Relaxed structures from a DFT study of these cases:
- a 2-atom Rh cluster on monolayer h-BN
- a single Rh adatom on monolayer h-BN
- a 3-atom Rh cluster on monolayer h-BN
- a 4-atom Rh cluster on monolayer h-BN
- a 5-atom Rh cluster on monolayer h-BN
- a 6-atom Rh cluster on monolayer h-BN

They can include metastable forms and reference structures, such as a clean host or a free molecule. Learned potentials proposed many of the starting structures, and made any amorphous part.

A slab (B25N25Rh, net moment 1 μB), relaxed in r2SCAN+rVV10:
51
Lattice="12.4975 0 0 6.2488 10.8232 0 0 0 18.5" pbc="T T F"
B 12.496 0.001 1.949
N 1.245 0.724 1.948
B 15.004 8.657 1.944
N 13.764 9.379 1.931
N 16.253 9.38 1.94
B 2.494 0.006 1.96
B 10.002 -0.001 1.953
N 3.731 0.735 1.971
N 8.755 0.724 1.981
N 11.249 0.723 1.955
B 3.742 2.169 1.995
B 8.751 2.165 2.014
B 11.248 2.166 1.979
B 13.745 2.167 1.966
N 2.495 2.891 1.979
N 4.999 2.885 2.039
N 7.5 2.886 2.048
N 9.999 2.887 2.006
N 12.496 2.888 1.981
B 4.999 4.328 2.023
B 7.498 4.329 2.036
B 9.999 4.329 2.022
B 12.498 4.33 2.005
B 14.996 4.331 1.993
N 3.75 5.05 2.002
N 6.249 5.05 2.028
N 8.748 5.05 2.032
N 11.248 5.05 2.025
N 13.748 5.05 2.004
B 3.75 6.493 1.985
B 6.248 6.493 2.002
B 8.746 6.491 2.024
B 11.252 6.492 2.041
B 13.749 6.492 2.013
N 5.001 7.215 1.977
N 7.498 7.215 2.003
N 9.996 7.211 2.035
N 15 7.213 1.979
B 9.981 8.649 2.016
B 5.001 8.658 1.955
B 7.496 8.658 1.977
N 6.249 9.38 1.955
N 8.743 9.381 1.976
N 11.241 9.372 1.995
B 13.76 10.82 1.999
B 4.978 0.013 2.092
N 6.258 0.721 2.075
B 6.25 2.168 2.065
N 12.501 7.207 2.053
B 12.512 8.655 2.076
Rh 11.819 9.947 3.996

A slab (B25N25Rh, net moment 1 μB), relaxed in r2SCAN+rVV10:
51
Lattice="12.4975 0 0 6.2488 10.8232 0 0 0 18.5" pbc="T T F"
B 8.741 2.162 1.932
N 7.493 2.886 1.935
N 9.982 2.884 1.915
B 5 4.33 1.95
N 3.755 5.053 1.945
B 4.999 -0.001 2.003
N 1.252 0.718 2.043
N 3.749 0.721 2.008
N 6.247 0.72 1.973
N 8.745 0.719 1.967
N 11.244 0.715 2.048
B 1.266 2.156 2.025
B 3.752 2.165 1.98
B 6.247 2.164 1.953
N 2.504 2.887 1.981
N 4.999 2.886 1.956
N 12.503 2.877 2.009
B 2.506 4.335 1.955
B 7.494 4.329 1.957
B 9.985 4.324 2.003
N 6.248 5.052 1.959
N 8.742 5.052 1.991
N 13.767 5.064 1.957
B 3.752 6.496 1.962
B 6.248 6.494 1.984
B 8.746 6.494 2.025
B 13.755 6.498 1.985
N 5.001 7.217 1.982
N 7.498 7.216 2.016
N 12.498 7.214 2.035
N 15.002 7.22 1.971
B 4.999 8.659 2.005
B 7.498 8.659 2.031
B 9.998 8.658 2.043
B 12.498 8.657 2.02
B 14.998 8.661 1.987
N 6.249 9.38 2.031
N 8.749 9.379 2.041
N 11.247 9.379 2.03
N 13.746 9.379 1.996
N 16.247 9.38 1.999
B 8.751 10.82 2.032
B 13.746 10.822 1.977
B 16.245 10.822 2.006
B 18.742 10.822 2.045
B 11.233 2.161 2.059
B 12.522 4.343 2.088
N 11.239 5.05 2.078
B 11.246 6.499 2.068
N 9.996 7.215 2.057
Rh 11.878 3.564 3.994

A slab (B25N25Rh, net moment 1 μB), relaxed in r2SCAN+rVV10:
51
Lattice="12.4975 0 0 6.2488 10.8232 0 0 0 18.5" pbc="T T F"
B -0.001 -0.001 1.973
B 2.5 0.001 1.989
B 4.999 0 2.009
B 7.498 0 2
N 1.25 0.721 1.981
N 3.749 0.722 2
N 6.248 0.722 2.009
N 8.747 0.718 1.996
N 11.248 0.718 1.978
B 1.252 2.161 1.985
B 3.751 2.164 1.997
B 6.249 2.164 2.011
B 8.747 2.16 2.016
B 11.244 2.159 1.995
N 2.5 2.886 1.99
N 4.999 2.886 2.004
N 7.497 2.886 2.024
N 9.996 2.87 2.024
N 12.499 2.881 1.989
B 2.504 4.329 1.989
B 4.999 4.329 1.994
B 7.494 4.33 2.019
B 12.517 4.318 1.997
N 11.258 5.045 1.974
N 3.75 5.051 1.986
N 6.245 5.052 1.997
N 8.736 5.056 2.03
N 13.753 5.052 1.994
B 3.75 6.494 1.979
B 6.245 6.495 1.978
B 8.74 6.5 2.005
B 13.75 6.5 2.001
N 4.998 7.216 1.972
N 7.492 7.219 1.974
N 9.988 7.224 2.021
N 12.51 7.225 2.03
N 15 7.217 1.984
B 4.998 8.659 1.97
B 7.496 8.661 1.974
B 9.995 8.663 2.011
B 12.501 8.662 2.017
B 14.998 8.66 1.986
N 6.247 9.381 1.968
N 8.745 9.383 1.989
N 11.248 9.382 2.02
N 13.75 9.383 1.998
N 16.247 9.38 1.977
B 16.246 10.822 1.983
B 9.991 4.316 2.109
B 11.254 6.507 2.109
Rh 10.744 5.33 4.009

A slab (B25N25Rh, net moment 1 μB), relaxed in r2SCAN+rVV10:
51
Lattice="12.4975 0 0 6.2488 10.8232 0 0 0 18.5" pbc="T T F"
B 2.498 0 1.96
B 4.997 0.003 1.978
B 7.5 0.004 2.003
B 9.999 -0.001 1.996
N 1.249 0.72 1.956
N 3.749 0.722 1.964
N 6.249 0.722 1.992
N 8.749 0.722 2.003
N 11.248 0.72 1.981
B 1.252 2.161 1.955
B 3.751 2.164 1.967
B 6.249 2.166 1.994
B 8.748 2.165 2.007
B 11.248 2.162 1.984
N 2.502 2.881 1.958
N 5 2.886 1.985
N 7.499 2.886 2.01
N 9.998 2.883 2.011
N 12.498 2.879 1.965
B 2.503 4.324 1.977
B 5 4.329 1.998
B 7.499 4.33 2.016
B 9.996 4.325 2.034
B 12.502 4.319 1.994
N 3.752 5.05 2.004
N 11.249 5.041 2.045
N 13.753 5.036 1.978
N 6.25 5.051 2.008
N 8.748 5.051 2.031
B 3.753 6.494 2.024
B 6.248 6.494 2.003
B 8.742 6.496 2.014
N 5.001 7.216 2.009
N 7.494 7.217 1.996
N 9.98 7.223 2.014
N 12.498 7.227 1.985
B 5 8.658 2.001
B 7.496 8.659 1.981
B 9.99 8.659 1.985
B 12.497 8.681 2.006
B 15.003 8.656 2.028
N 6.248 9.38 1.982
N 8.744 9.383 1.969
N 11.244 9.384 1.982
N 13.75 9.384 2.015
N 16.249 9.381 2.007
B 6.248 10.822 1.971
B 11.23 6.5 2.105
B 13.759 6.488 2.111
N 15.01 7.219 2.056
Rh 12.436 6.545 4.004

A slab (B25N25Rh, net moment 1 μB), relaxed in PBEsol:
51
Lattice="12.5185 0 0 6.2592 10.8413 0 0 0 18.5311" pbc="T T F"
B 0 -0.001 1.978
B 2.504 0.001 1.992
B 5.008 0 2.007
B 7.511 0 1.999
N 1.252 0.722 1.985
N 3.756 0.723 2
N 6.259 0.723 2.007
N 8.762 0.719 1.997
N 11.267 0.719 1.982
B 1.255 2.165 1.992
B 3.757 2.168 1.998
B 6.259 2.168 2.009
B 8.762 2.162 2.018
B 11.263 2.162 2.002
N 2.505 2.891 1.995
N 5.007 2.891 2.003
N 7.51 2.889 2.022
N 10.012 2.873 2.032
N 12.521 2.885 1.997
B 2.508 4.336 1.995
B 5.006 4.336 1.996
B 7.504 4.335 2.021
B 12.539 4.324 2.005
N 3.757 5.06 1.99
N 6.255 5.06 2.001
N 8.748 5.063 2.031
N 11.277 5.053 1.957
N 13.777 5.06 2.001
B 3.756 6.505 1.982
B 6.256 6.505 1.985
B 8.754 6.511 2.016
B 13.774 6.511 2.007
N 5.006 7.228 1.977
N 7.505 7.231 1.985
N 10.004 7.239 2.024
N 12.532 7.239 2.037
N 15.025 7.229 1.987
B 5.007 8.673 1.974
B 7.509 8.676 1.982
B 10.012 8.68 2.015
B 12.523 8.677 2.02
B 15.023 8.675 1.987
N 6.258 9.397 1.974
N 8.76 9.4 1.995
N 11.267 9.398 2.019
N 13.774 9.399 1.999
N 16.275 9.395 1.979
B 16.273 10.84 1.985
B 10.006 4.323 2.112
B 11.273 6.519 2.113
Rh 10.733 5.36 3.934

A slab (B25N25Rh, net moment 1 μB), relaxed in rev-vdW-DF2:
51
Lattice="12.5465 0 0 6.2732 10.8656 0 0 0 18.5725" pbc="T T F"
B 0 -0.001 1.982
B 2.509 0.001 1.996
B 5.019 0 2.015
B 7.528 0 2.008
N 1.255 0.724 1.988
N 3.764 0.725 2.007
N 6.273 0.724 2.016
N 8.782 0.72 2.005
N 11.292 0.721 1.986
B 1.257 2.17 1.993
B 3.765 2.172 2.004
B 6.274 2.173 2.017
B 8.781 2.168 2.023
B 11.288 2.167 2.003
N 2.51 2.897 1.997
N 5.018 2.897 2.01
N 7.527 2.897 2.029
N 10.035 2.881 2.033
N 12.549 2.892 1.998
B 2.513 4.346 1.996
B 5.018 4.346 2.001
B 7.522 4.346 2.023
B 12.566 4.335 2.014
N 3.765 5.071 1.993
N 6.269 5.071 2.003
N 8.77 5.074 2.034
N 11.3 5.066 1.997
N 13.807 5.071 2.002
B 3.764 6.52 1.986
B 6.27 6.52 1.986
B 8.774 6.525 2.013
B 13.804 6.525 2.008
N 5.017 7.244 1.98
N 7.522 7.247 1.983
N 15.059 7.245 1.991
N 10.028 7.253 2.025
N 12.559 7.254 2.038
B 5.018 8.693 1.978
B 7.526 8.695 1.982
B 10.035 8.697 2.016
B 12.55 8.696 2.024
B 15.057 8.694 1.994
N 6.272 9.418 1.977
N 8.78 9.42 1.996
N 11.292 9.419 2.025
N 13.804 9.419 2.006
N 16.311 9.416 1.985
B 16.31 10.864 1.991
B 10.028 4.332 2.116
B 11.298 6.535 2.116
Rh 10.775 5.358 4.017

A slab (B25N25Rh2, net moment 2 μB), relaxed in r2SCAN+rVV10:
52
Lattice="12.4975 0 0 6.2488 10.8232 0 0 0 18.5" pbc="T T F"
N 7.502 7.217 1.949
B 7.5 8.659 1.947
N 6.252 9.382 1.95
B 0 0 1.958
B 4.998 -0.001 1.989
B 7.498 0.004 2.012
B 10.001 0.005 1.989
N 1.249 0.718 1.964
N 3.749 0.718 1.982
N 6.248 0.721 2.007
N 8.749 0.723 2.003
N 11.249 0.722 1.97
B 1.247 2.159 1.994
B 3.746 2.158 2.013
B 6.251 2.162 2.011
B 8.75 2.166 1.992
B 11.248 2.165 1.975
N 2.498 2.871 2.035
N 5.002 2.879 2.028
N 7.5 2.886 2.002
N 9.998 2.886 1.978
N 12.495 2.882 1.983
B 5.019 4.32 2.044
B 7.504 4.329 1.988
B 9.998 4.329 1.975
B 12.493 4.327 1.988
N 3.758 5.046 2.03
N 13.731 5.041 2.007
N 6.257 5.053 1.995
N 8.749 5.051 1.969
N 11.242 5.051 1.984
B 6.256 6.498 1.979
B 8.749 6.494 1.958
B 11.242 6.494 1.996
N 5.013 7.224 1.998
N 9.994 7.217 1.964
N 12.483 7.221 2.038
N 14.998 7.225 2.039
B 5.006 8.663 1.98
B 9.996 8.658 1.965
B 12.49 8.659 2.016
B 14.999 8.681 2.05
N 8.748 9.38 1.951
N 11.245 9.382 1.983
N 13.742 9.386 2.032
N 16.252 9.387 1.998
B 8.747 10.821 1.964
B 14.977 4.319 2.126
B 3.771 6.506 2.119
B 13.728 6.481 2.132
Rh 3.516 4.941 4.135
Rh 14.76 7.069 4.139

A slab (B25N25Rh2, net moment 4 μB), relaxed in r2SCAN+rVV10:
52
Lattice="12.4975 0 0 6.2488 10.8232 0 0 0 18.5" pbc="T T F"
B -0.001 -0.001 2.021
B 9.999 -0.001 2.02
N 1.249 0.722 2.007
N 3.748 0.72 1.959
N 6.25 0.719 1.952
N 8.749 0.721 2.004
N 11.248 0.721 2.017
B 3.734 2.174 1.977
B 6.264 2.173 1.978
B 8.752 2.166 1.991
B 11.247 2.165 2.007
B 13.743 2.166 1.994
N 2.49 2.892 1.968
N 4.999 2.889 1.954
N 7.508 2.892 1.963
N 10 2.887 1.998
N 12.495 2.887 2
B 4.999 4.341 2.002
B 7.502 4.332 1.992
B 9.999 4.33 1.999
B 12.497 4.33 2.001
B 14.993 4.332 1.994
N 3.748 5.052 2.008
N 6.249 5.052 2.006
N 8.749 5.052 1.999
N 11.248 5.051 2
N 13.746 5.052 2.001
B 6.249 6.496 2.021
B 8.748 6.494 2.008
B 11.248 6.493 2.001
B 13.747 6.494 2.009
B 16.246 6.496 2.022
N 4.999 7.216 2.029
N 7.498 7.216 2.017
N 9.998 7.214 2
N 12.498 7.214 2.001
N 14.997 7.215 2.018
B 4.999 8.659 2.031
B 7.497 8.658 2.021
B 9.997 8.654 1.994
B 12.498 8.654 1.993
B 14.998 8.657 2.021
N 6.249 9.38 2.028
N 8.748 9.379 2.007
N 11.248 9.37 1.966
N 13.748 9.379 2.005
N 16.247 9.38 2.027
B 8.739 10.818 2.004
B 11.248 10.806 1.969
B 13.757 10.817 1.999
Rh 5.012 1.473 3.977
Rh 5.178 1.8 6.269

A slab (B25N25Rh2, net moment 2 μB), relaxed in r2SCAN+rVV10:
52
Lattice="12.4975 0 0 6.2488 10.8232 0 0 0 18.5" pbc="T T F"
B 7.498 4.33 1.934
N 6.252 5.053 1.933
N 8.744 5.052 1.934
B 6.249 6.496 1.932
B 8.746 6.494 1.932
N 7.499 7.216 1.921
B 4.999 8.659 1.95
B 7.497 8.658 1.935
N 6.249 9.378 1.94
N 8.748 9.378 1.948
B 7.5 0.001 1.979
B 9.998 0 1.96
N 1.248 0.711 1.999
N 3.752 0.714 1.992
N 6.249 0.722 1.979
N 8.748 0.722 1.963
N 11.246 0.718 1.959
B 3.765 2.151 2.03
B 6.252 2.165 1.974
B 8.748 2.165 1.958
B 11.245 2.161 1.983
N 5.003 2.887 2.004
N 7.499 2.887 1.951
N 9.995 2.886 1.971
N 12.489 2.874 2.031
B 5.003 4.337 1.989
B 9.991 4.329 1.975
N 3.766 5.062 2.044
N 11.232 5.056 2.032
B 3.756 6.497 2.018
B 11.24 6.496 2.011
N 5.003 7.219 1.952
N 9.995 7.218 1.953
B 9.997 8.659 1.957
B 12.497 8.664 2.008
B 15 8.663 2.008
N 11.247 9.38 1.975
N 13.748 9.382 2.005
N 16.248 9.382 1.966
B 6.246 10.819 1.965
B 8.746 10.818 1.979
B 11.251 10.82 1.979
B 13.732 2.15 2.076
N 2.505 2.866 2.09
B 13.751 6.521 2.143
N 12.492 7.223 2.051
N 15.004 7.224 2.058
B 12.473 4.315 2.192
N 13.742 5.064 2.202
B 2.533 4.329 2.28
Rh 2.394 3.342 4.241
Rh 13.227 5.101 4.208

A slab (B25N25Rh2, net moment 4 μB), relaxed in r2SCAN+rVV10:
52
Lattice="12.4975 0 0 6.2488 10.8232 0 0 0 18.5" pbc="T T F"
N 14.995 7.214 1.931
B 0.003 0.004 2.003
B 2.5 0 1.999
B 4.998 0 1.993
B 7.495 0.003 1.992
B 9.999 0.009 2.018
N 1.25 0.722 2.002
N 3.749 0.721 1.994
N 6.247 0.723 1.995
N 8.748 0.722 2.014
N 11.249 0.723 2.017
B 1.25 2.165 2.001
B 3.749 2.164 1.993
B 6.249 2.165 2.006
B 8.748 2.166 2.024
B 11.248 2.167 2.021
N 2.499 2.884 1.988
N 5 2.884 1.996
N 7.499 2.886 2.019
N 9.998 2.887 2.029
N 12.498 2.886 2.01
B 2.499 4.325 1.976
B 5 4.324 1.994
B 7.5 4.329 2.025
B 9.999 4.33 2.028
B 12.497 4.329 2.005
N 3.75 5.038 1.961
N 13.747 5.049 1.979
N 6.249 5.05 2.016
N 8.749 5.051 2.03
N 11.248 5.051 2.016
B 3.751 6.475 2
B 6.257 6.49 2.019
B 8.751 6.493 2.023
B 11.247 6.494 2.006
B 13.735 6.487 1.978
N 5.003 7.218 1.996
N 7.5 7.216 2.018
N 9.998 7.215 2.011
N 12.496 7.216 1.979
B 5.012 8.666 1.986
B 7.503 8.659 2.004
B 9.998 8.659 2.002
B 12.493 8.661 1.976
B 14.982 8.669 1.997
N 6.255 9.383 1.987
N 8.749 9.38 2.002
N 11.245 9.381 1.988
N 13.737 9.387 1.959
N 16.251 9.382 1.996
Rh 15.91 7.737 4.021
Rh 14.651 6.98 5.802

A slab (B25N25Rh2, net moment 4 μB), relaxed in r2SCAN+rVV10:
52
Lattice="12.4975 0 0 6.2488 10.8232 0 0 0 18.5" pbc="T T F"
N 14.997 7.219 1.938
B 0 0 2.002
B 2.5 -0.001 1.999
B 4.999 0 2.003
B 7.498 0.001 2.008
B 9.998 0.001 2.008
N 1.25 0.72 2.001
N 3.75 0.72 2
N 6.249 0.722 2.011
N 8.748 0.722 2.017
N 11.248 0.722 2.011
B 1.248 2.16 1.999
B 3.751 2.16 1.998
B 6.251 2.163 2.018
B 8.748 2.164 2.026
B 11.246 2.163 2.02
N 2.499 2.879 1.981
N 5 2.884 2.011
N 7.499 2.886 2.026
N 9.998 2.886 2.027
N 12.497 2.884 2.013
B 2.499 4.314 1.98
B 5.007 4.324 2.012
B 7.5 4.329 2.021
B 9.997 4.329 2.023
B 12.489 4.324 2.014
N 3.749 5.046 1.987
N 13.747 5.046 1.989
N 6.25 5.051 2.011
N 8.748 5.051 2.018
N 11.247 5.051 2.014
B 3.766 6.502 1.999
B 6.253 6.496 1.992
B 8.748 6.494 2.007
B 11.243 6.496 1.995
B 13.731 6.502 2.001
N 5.01 7.221 1.962
N 7.501 7.216 1.997
N 9.996 7.216 1.999
N 12.486 7.221 1.965
B 5.003 8.661 1.981
B 7.499 8.659 1.995
B 9.997 8.659 1.996
B 12.494 8.661 1.984
B 14.997 8.673 1.987
N 6.25 9.382 1.991
N 8.748 9.381 1.996
N 11.246 9.382 1.993
N 13.746 9.382 1.988
N 16.248 9.382 1.986
Rh 14.998 6.113 4.011
Rh 14.997 7.473 5.879

A slab (B25N25Rh2, net moment 2 μB), relaxed in PBEsol:
52
Lattice="12.5185 0 0 6.2592 10.8413 0 0 0 18.5311" pbc="T T F"
B 8.763 2.168 1.947
N 7.512 2.891 1.935
B 7.51 4.337 1.918
N 6.263 5.062 1.92
N 8.758 5.061 1.922
B 6.26 6.507 1.925
B 8.76 6.506 1.926
N 7.511 7.229 1.915
B 7.51 8.672 1.938
N 6.259 9.393 1.947
B 7.513 0.001 1.977
B 10.014 0 1.962
N 1.25 0.709 2.034
N 3.759 0.714 2.002
N 6.26 0.723 1.974
N 8.762 0.723 1.958
N 11.264 0.718 1.969
B 3.775 2.153 2.028
B 6.263 2.169 1.961
B 11.262 2.163 1.989
N 5.014 2.892 1.988
N 10.01 2.891 1.964
N 12.505 2.877 2.046
B 5.013 4.344 1.98
B 10.005 4.337 1.97
N 11.247 5.066 2.037
B 3.763 6.509 2.028
B 11.258 6.508 2.018
N 5.011 7.231 1.952
N 10.011 7.23 1.952
B 5.008 8.674 1.954
B 10.014 8.674 1.96
B 12.518 8.679 2.02
B 15.026 8.678 2.021
N 8.763 9.394 1.954
N 11.266 9.396 1.982
N 13.771 9.398 2.014
N 16.275 9.398 1.972
B 6.256 10.836 1.985
B 8.76 10.836 1.997
B 11.271 10.838 1.983
B 13.753 2.153 2.12
N 2.512 2.87 2.074
N 3.775 5.072 2.05
N 12.512 7.237 2.071
N 15.03 7.238 2.082
B 12.489 4.32 2.202
N 13.767 5.072 2.196
B 13.774 6.535 2.173
B 2.54 4.335 2.275
Rh 2.317 3.306 4.165
Rh 13.235 5.099 4.166

A slab (B25N25Rh2, net moment 2 μB), relaxed in rev-vdW-DF2:
52
Lattice="12.5465 0 0 6.2732 10.8656 0 0 0 18.5725" pbc="T T F"
B 7.527 4.347 1.936
N 6.276 5.073 1.936
N 8.779 5.072 1.937
B 6.274 6.521 1.936
B 8.78 6.52 1.936
N 7.528 7.245 1.926
B 7.527 8.692 1.941
N 6.273 9.415 1.947
B 7.529 0.001 1.985
B 10.037 0 1.967
N 1.253 0.713 2.01
N 3.767 0.717 2
N 6.274 0.724 1.983
N 8.782 0.725 1.969
N 11.29 0.72 1.968
B 3.781 2.159 2.044
B 6.277 2.174 1.976
B 8.783 2.174 1.962
B 11.289 2.169 1.99
N 5.023 2.899 2.005
N 7.528 2.898 1.953
N 10.034 2.897 1.976
N 12.538 2.885 2.043
B 10.03 4.346 1.978
B 5.023 4.354 1.991
N 11.276 5.076 2.037
B 3.771 6.522 2.026
B 11.285 6.522 2.014
N 5.021 7.247 1.958
N 10.035 7.246 1.956
B 5.019 8.693 1.957
B 10.036 8.693 1.961
B 12.546 8.698 2.014
B 15.059 8.697 2.017
N 8.782 9.415 1.954
N 11.291 9.417 1.98
N 13.801 9.419 2.011
N 16.311 9.418 1.974
B 6.27 10.861 1.974
B 8.78 10.86 1.987
B 11.295 10.863 1.985
B 13.785 2.157 2.097
N 2.514 2.877 2.115
N 3.781 5.082 2.053
N 12.541 7.252 2.058
N 15.062 7.252 2.071
B 12.519 4.331 2.203
N 13.796 5.083 2.232
B 13.804 6.548 2.165
B 2.545 4.346 2.294
Rh 13.272 5.112 4.231
Rh 2.391 3.352 4.256

A slab (B25N25Rh2, net moment 4 μB), relaxed in PBEsol:
52
Lattice="12.5185 0 0 6.2592 10.8413 0 0 0 18.5311" pbc="T T F"
B 0 0 1.991
B 2.504 -0.001 1.987
B 5.008 0 1.995
B 7.511 0.002 2.004
B 10.015 0.001 2.001
N 1.252 0.722 1.988
N 3.756 0.722 1.991
N 6.259 0.723 2.002
N 8.763 0.723 2.004
N 11.267 0.723 1.997
B 1.25 2.164 1.994
B 3.757 2.164 1.997
B 6.261 2.167 2.009
B 8.763 2.168 2.009
B 11.265 2.166 2.003
N 2.504 2.884 1.989
N 5.008 2.889 2.01
N 7.512 2.891 2.011
N 10.015 2.891 2.008
N 12.518 2.889 2.004
B 2.504 4.323 2.004
B 5.016 4.331 2.023
B 7.513 4.336 2.011
B 10.014 4.336 2.008
B 12.51 4.331 2.017
N 3.756 5.053 2.022
N 6.261 5.059 2.016
N 8.763 5.059 2.004
N 11.266 5.059 2.011
N 13.77 5.052 2.016
B 6.264 6.507 2.006
B 8.763 6.505 1.996
B 11.262 6.507 2.003
N 5.02 7.233 2.003
N 7.514 7.228 1.992
N 10.012 7.228 1.992
N 12.505 7.234 2.003
N 15.022 7.232 1.984
B 5.011 8.675 1.998
B 7.512 8.674 1.988
B 10.014 8.674 1.989
B 12.514 8.675 2
B 15.021 8.689 2.01
N 6.261 9.398 1.987
N 8.763 9.396 1.985
N 11.265 9.398 1.991
N 13.768 9.398 1.999
N 16.275 9.397 1.999
B 3.773 6.512 2.062
B 13.752 6.512 2.061
Rh 15.013 6.173 4.025
Rh 14.993 7.47 5.864

A slab (B25N25Rh2, net moment 4 μB), relaxed in rev-vdW-DF2:
52
Lattice="12.5465 0 0 6.2732 10.8656 0 0 0 18.5725" pbc="T T F"
B 0 0 2.002
B 2.509 -0.001 1.997
B 5.019 0 2.003
B 7.528 0.001 2.011
B 10.038 0.002 2.01
N 1.254 0.724 1.996
N 3.764 0.724 1.996
N 6.273 0.724 2.008
N 8.783 0.724 2.015
N 11.292 0.724 2.007
B 1.253 2.17 1.996
B 3.766 2.17 1.996
B 6.275 2.172 2.016
B 8.783 2.173 2.023
B 11.29 2.172 2.015
N 2.509 2.892 1.98
N 5.019 2.896 2.01
N 7.528 2.897 2.024
N 10.037 2.897 2.023
N 12.546 2.896 2.01
B 2.509 4.334 1.989
B 5.026 4.341 2.019
B 7.529 4.346 2.025
B 10.036 4.346 2.025
B 12.539 4.341 2.02
N 3.764 5.065 2.007
N 6.274 5.07 2.021
N 8.783 5.07 2.023
N 11.291 5.07 2.023
N 13.801 5.066 2.008
B 3.78 6.525 2.03
B 6.277 6.521 2.009
B 8.783 6.519 2.015
B 11.288 6.521 2.011
B 13.786 6.525 2.031
N 5.028 7.248 1.992
N 7.53 7.244 2.007
N 10.035 7.244 2.009
N 12.537 7.248 1.995
N 15.056 7.247 1.983
B 5.022 8.694 1.999
B 7.529 8.693 2.003
B 10.037 8.693 2.004
B 12.543 8.694 2.002
B 15.056 8.707 2.008
N 6.275 9.418 1.998
N 8.783 9.417 2
N 11.29 9.418 2.001
N 13.8 9.418 2.001
N 16.312 9.418 1.999
Rh 15.058 6.203 4.131
Rh 15.059 7.625 5.886

A slab (B25N25Rh3, net moment 5 μB), relaxed in r2SCAN+rVV10:
53
Lattice="12.4975 0 0 6.2488 10.8232 0 0 0 18.5" pbc="T T F"
B 7.498 0 1.925
N 6.253 0.724 1.92
N 8.745 0.724 1.92
B 6.25 2.166 1.922
B 8.747 2.166 1.924
N 5.001 2.887 1.942
N 7.499 2.886 1.916
N 9.996 2.889 1.944
B 4.999 4.327 1.949
B 7.499 4.327 1.94
N 6.248 5.046 1.944
N 13.747 9.38 1.948
B 5.006 0.006 1.977
B 9.99 0.003 1.96
N 3.764 0.73 2.027
N 11.234 0.73 1.993
B 3.755 2.166 2.001
B 11.241 2.17 1.985
N 2.503 2.891 2.031
N 12.493 2.893 2.023
B 2.501 4.332 2
B 9.998 4.33 1.965
B 12.498 4.335 2.003
N 8.748 5.047 1.965
N 11.248 5.05 1.989
N 3.75 5.05 1.972
N 13.748 5.052 2.003
B 3.747 6.49 1.98
B 6.25 6.483 1.992
B 8.747 6.486 2.017
B 11.251 6.49 2.003
B 13.748 6.494 1.989
N 4.997 7.207 1.993
N 7.498 7.198 2.049
N 10.002 7.206 2.03
N 12.499 7.215 1.993
N 14.997 7.215 1.978
B 10.015 8.646 2.05
B 12.501 8.658 1.978
B 14.993 8.658 1.966
B 17.48 8.652 2.018
N 6.236 9.379 2.024
N 11.256 9.382 1.999
N 16.238 9.383 1.974
B 12.479 0.013 2.14
B 13.748 2.185 2.072
N 8.762 9.368 2.093
B 2.524 0.003 2.232
N 1.246 0.739 2.153
B 7.49 8.642 2.188
Rh 6.326 9.051 4.218
Rh 8.893 9.758 4.272
Rh 0.848 0.591 4.409

A slab (B25N25Rh3, net moment 5 μB), relaxed in r2SCAN+rVV10:
53
Lattice="12.4975 0 0 6.2488 10.8232 0 0 0 18.5" pbc="T T F"
N 6.258 9.384 1.813
N 11.245 0.734 1.919
N 16.237 9.387 1.896
B 2.505 0.003 2.021
B 4.999 -0.001 2.034
B 7.493 0.003 2.012
B 9.996 0.019 1.958
B 12.496 0.011 1.967
N 1.257 0.728 2.002
N 3.752 0.723 2.024
N 6.246 0.723 2.018
N 8.74 0.728 1.986
B 1.251 2.168 2.011
B 3.749 2.165 2.018
B 6.248 2.164 2.01
B 8.747 2.17 1.993
B 11.247 2.171 1.972
N 2.501 2.886 2.02
N 4.999 2.885 2.011
N 7.497 2.885 2.002
N 9.997 2.889 1.989
N 12.498 2.888 2
B 2.497 4.326 2.017
B 4.999 4.324 2.004
B 7.502 4.325 2
B 9.999 4.33 2.006
B 12.497 4.329 2.015
N 3.748 5.044 2.01
N 6.25 5.042 1.995
N 8.75 5.048 2.003
N 13.747 5.049 2.019
N 11.248 5.051 2.017
B 6.265 6.481 1.987
B 8.752 6.49 2.002
B 11.248 6.494 2.033
B 13.744 6.491 2.014
B 16.234 6.484 2.004
N 5.001 7.205 1.967
N 7.505 7.204 1.961
N 10 7.215 2.034
N 12.497 7.215 2.038
N 14.992 7.209 1.977
B 5.004 8.665 1.979
B 7.504 8.652 2.014
B 10.001 8.658 2.047
B 12.495 8.658 2.045
B 14.986 8.653 2.015
N 8.757 9.383 2.038
N 11.248 9.381 2.05
N 13.741 9.383 2.035
Rh 6.435 9.498 4.018
Rh 16.271 9.43 4.159
Rh 5.046 7.359 4.29

A slab (B25N25Rh3, net moment 3 μB), relaxed in r2SCAN+rVV10:
53
Lattice="12.4975 0 0 6.2488 10.8232 0 0 0 18.5" pbc="T T F"
N 7.498 7.231 1.904
B 7.499 8.664 1.948
B 0.001 -0.001 1.976
B 2.5 -0.001 1.991
B 4.998 -0.001 2
B 7.498 -0.001 1.987
B 9.998 0.001 1.979
N 1.251 0.722 1.984
N 3.749 0.721 2.001
N 6.248 0.719 1.986
N 8.748 0.72 1.974
N 11.249 0.72 1.979
B 1.25 2.162 1.999
B 3.747 2.16 2.004
B 6.249 2.158 1.986
B 8.749 2.159 1.979
B 11.252 2.159 1.989
N 2.499 2.885 2.009
N 4.998 2.88 1.996
N 7.499 2.876 1.973
N 10.001 2.88 1.983
N 12.499 2.885 2
B 4.983 4.317 2.01
B 10.015 4.316 2.011
B 12.501 4.327 2.016
B 14.993 4.327 2.018
N 6.24 5.044 2
N 8.758 5.045 2.015
N 3.744 5.051 2.02
N 11.253 5.051 2.024
N 13.747 5.051 2.018
B 6.253 6.515 2.046
B 11.252 6.499 2.031
B 13.747 6.494 2.014
B 16.243 6.499 2.01
N 4.99 7.223 2.008
N 10.006 7.222 2.043
N 12.499 7.217 2.019
N 14.994 7.217 2.004
B 9.999 8.664 2.015
B 12.498 8.661 2.012
B 14.996 8.661 1.997
B 17.494 8.664 1.986
N 6.246 9.383 1.963
N 8.75 9.383 1.983
N 11.25 9.381 2.012
N 13.747 9.381 1.999
N 16.244 9.383 1.984
B 7.5 4.309 2.053
B 8.742 6.517 2.066
Rh 6.286 5.44 4.187
Rh 8.666 5.441 4.198
Rh 7.466 5.908 6.237
